Relaxed structures from a DFT study of Mo at the Σ5 (310)[001] symmetric tilt grain boundary in fcc Ir

They can include metastable forms and reference structures, such as a clean host or a free molecule. Learned potentials proposed many of the starting structures, and made any amorphous part.

A bicrystal and its third vector (Ir175Mo), relaxed in r2SCAN:
176
Lattice="7.69 6.0794 -0.0002 -7.69 6.0794 -0.0001 -0.0002 -0.0009 27.5592" pbc="T T T"
Ir -0.963 2.523 0.593
Ir 2.882 2.523 0.591
Ir -0.963 8.604 0.592
Ir 2.882 8.602 0.591
Ir -6.728 6.666 1.085
Ir -2.884 6.669 1.089
Ir 0.958 6.669 1.089
Ir 4.802 6.666 1.085
Ir -4.807 4.863 1.809
Ir -0.963 4.864 1.811
Ir 2.881 4.863 1.808
Ir -0.963 10.944 1.809
Ir -2.885 3.013 2.315
Ir 0.959 3.013 2.315
Ir -2.885 9.094 2.315
Ir 0.959 9.094 2.315
Ir -0.963 1.218 2.92
Ir -4.807 7.298 2.914
Ir -0.963 7.296 2.916
Ir 2.881 7.298 2.915
Ir -6.731 5.445 3.537
Ir -2.887 5.444 3.54
Ir 0.961 5.444 3.539
Ir 4.805 5.445 3.537
Ir -0.963 3.634 4.186
Ir 2.884 3.635 4.183
Ir -0.963 9.712 4.188
Ir 2.88 9.715 4.183
Ir 0.966 1.822 4.758
Ir -2.886 7.901 4.758
Ir 0.96 7.901 4.758
Ir 4.799 7.902 4.758
Ir 6.727 6.079 5.342
Ir -4.81 6.065 5.361
Ir -0.963 6.072 5.361
Ir 2.884 6.065 5.361
Ir -2.886 4.255 5.974
Ir 0.96 4.255 5.974
Ir 4.807 4.256 5.98
Ir 0.958 10.335 5.98
Ir -0.963 2.407 6.606
Ir 2.872 2.41 6.59
Ir -0.963 8.493 6.606
Ir 2.892 8.489 6.59
Ir -6.732 6.692 7.178
Ir -2.884 6.698 7.177
Ir 0.959 6.698 7.177
Ir 4.806 6.692 7.178
Ir -0.963 4.837 7.797
Ir -4.812 4.858 7.807
Ir 2.886 4.858 7.807
Ir -0.963 10.917 7.809
Ir -2.888 3.037 8.421
Ir 0.963 3.037 8.421
Ir -2.879 9.121 8.425
Ir 0.953 9.121 8.425
Ir -0.963 1.205 9.025
Ir -4.791 7.3 9.022
Ir -0.963 7.302 9.028
Ir 2.866 7.3 9.022
Ir -6.751 5.46 9.594
Ir -2.889 5.48 9.593
Ir 0.963 5.48 9.593
Ir 4.825 5.46 9.594
Ir -0.963 3.663 10.243
Ir 2.882 3.665 10.235
Ir 2.882 9.745 10.235
Mo -0.963 9.742 10.315
Ir 0.957 1.809 10.867
Ir -2.871 7.906 10.858
Ir 0.946 7.906 10.858
Ir 4.807 7.888 10.867
Ir 6.727 6.094 11.448
Ir -4.825 6.09 11.468
Ir -0.963 6.096 11.467
Ir 2.9 6.09 11.468
Ir -2.89 4.25 11.963
Ir 0.964 4.25 11.963
Ir 4.789 4.251 11.976
Ir 0.976 10.331 11.975
Ir 2.881 2.433 12.685
Ir -0.963 2.498 12.717
Ir -0.963 8.514 12.699
Ir 2.884 8.513 12.684
Ir -6.736 6.596 13.191
Ir -2.894 6.584 13.186
Ir 0.969 6.584 13.186
Ir 4.811 6.596 13.191
Ir -2.887 3.554 14.372
Ir 0.961 3.554 14.372
Ir -2.885 9.626 14.379
Ir 0.959 9.626 14.379
Ir -4.811 5.481 14.868
Ir -0.963 5.488 14.866
Ir 2.885 5.481 14.868
Ir 6.727 5.487 14.877
Ir 0.956 1.212 15.592
Ir -2.887 7.288 15.588
Ir 0.961 7.288 15.588
Ir 4.808 7.291 15.592
Ir -0.963 3.06 16.095
Ir 2.881 3.06 16.095
Ir -0.963 9.139 16.097
Ir 2.883 9.139 16.096
Ir -2.887 4.854 16.695
Ir 0.961 4.854 16.695
Ir 4.804 4.855 16.697
Ir 0.959 10.934 16.697
Ir -4.809 6.709 17.319
Ir -0.963 6.707 17.318
Ir 2.883 6.709 17.319
Ir 6.727 6.709 17.322
Ir -2.885 2.439 17.969
Ir 0.959 2.439 17.969
Ir -2.885 8.518 17.967
Ir 0.959 8.518 17.967
Ir -4.808 4.252 18.536
Ir -0.963 4.252 18.535
Ir 2.881 4.252 18.536
Ir -0.963 10.332 18.537
Ir -6.73 6.084 19.141
Ir -2.885 6.084 19.139
Ir 0.959 6.084 19.139
Ir 4.804 6.084 19.141
Ir -0.963 1.817 19.758
Ir -4.808 7.896 19.756
Ir -0.963 7.896 19.755
Ir 2.882 7.896 19.756
Ir -2.885 3.661 20.387
Ir 0.959 3.661 20.386
Ir -2.886 9.74 20.385
Ir 0.959 9.74 20.385
Ir -4.808 5.454 20.954
Ir -0.963 5.455 20.954
Ir 2.882 5.454 20.954
Ir 6.727 5.455 20.955
Ir 0.959 1.218 21.584
Ir -2.886 7.298 21.583
Ir 0.959 7.298 21.583
Ir 4.804 7.298 21.584
Ir -0.963 3.032 22.201
Ir 2.882 3.031 22.2
Ir -0.963 9.111 22.2
Ir 2.882 9.111 22.2
Ir -2.885 4.863 22.805
Ir 0.959 4.863 22.805
Ir 4.804 4.862 22.805
Ir 0.96 10.942 22.804
Ir -4.808 6.676 23.372
Ir -0.963 6.675 23.372
Ir 2.881 6.676 23.372
Ir 6.727 6.676 23.372
Ir -2.886 2.406 24.021
Ir 0.959 2.406 24.02
Ir -2.886 8.486 24.019
Ir 0.959 8.486 24.019
Ir -4.808 4.26 24.644
Ir -0.963 4.259 24.644
Ir 2.881 4.26 24.644
Ir -0.963 10.339 24.644
Ir -6.731 6.055 25.244
Ir -2.886 6.055 25.245
Ir 0.959 6.055 25.245
Ir 4.804 6.055 25.244
Ir -0.963 1.825 25.749
Ir -4.808 7.904 25.748
Ir -0.963 7.904 25.748
Ir 2.881 7.904 25.748
Ir -2.886 3.631 26.473
Ir 0.96 3.631 26.473
Ir -2.886 9.709 26.47
Ir 0.96 9.709 26.47
Ir -4.809 5.565 26.967
Ir -0.963 5.563 26.968
Ir 2.882 5.565 26.967
Ir 6.727 5.564 26.968

A bicrystal and its third vector (Ir43Mo), relaxed in r2SCAN:
44
Lattice="3.845 0 0 0 6.0794 -0.0023 0.0003 -0.0103 27.5719" pbc="T T T"
Ir 2.883 2.521 0.591
Ir 0.961 0.587 1.084
Ir 2.883 4.862 1.805
Ir 0.961 3.012 2.317
Ir 2.883 1.214 2.916
Ir 0.961 5.442 3.536
Ir 2.883 3.633 4.179
Ir 0.961 1.823 4.77
Ir 2.884 6.069 5.347
Ir 0.961 4.249 5.979
Ir 2.883 2.397 6.583
Ir 0.961 0.602 7.188
Ir 2.884 4.827 7.809
Ir 0.961 3.031 8.433
Ir 2.883 1.238 9.028
Ir 0.961 5.449 9.597
Mo 2.883 3.656 10.307
Ir 0.961 1.833 10.861
Ir 2.883 -0.005 11.469
Ir 0.961 4.262 11.979
Ir 2.883 2.462 12.707
Ir 0.961 0.518 13.196
Ir 0.961 3.537 14.394
Ir 2.883 5.469 14.882
Ir 0.961 1.197 15.6
Ir 2.883 3.047 16.109
Ir 0.961 4.841 16.703
Ir 2.883 0.616 17.331
Ir 0.961 2.425 17.98
Ir 2.883 4.239 18.55
Ir 0.961 6.072 19.149
Ir 2.883 1.805 19.768
Ir 0.961 3.649 20.397
Ir 2.883 5.443 20.968
Ir 0.961 1.208 21.596
Ir 2.883 3.022 22.213
Ir 0.961 4.852 22.814
Ir 2.883 0.587 23.385
Ir 0.961 2.397 24.032
Ir 2.883 4.251 24.658
Ir 0.961 6.046 25.256
Ir 2.883 1.814 25.759
Ir 0.961 3.619 26.485
Ir 2.883 5.553 26.978
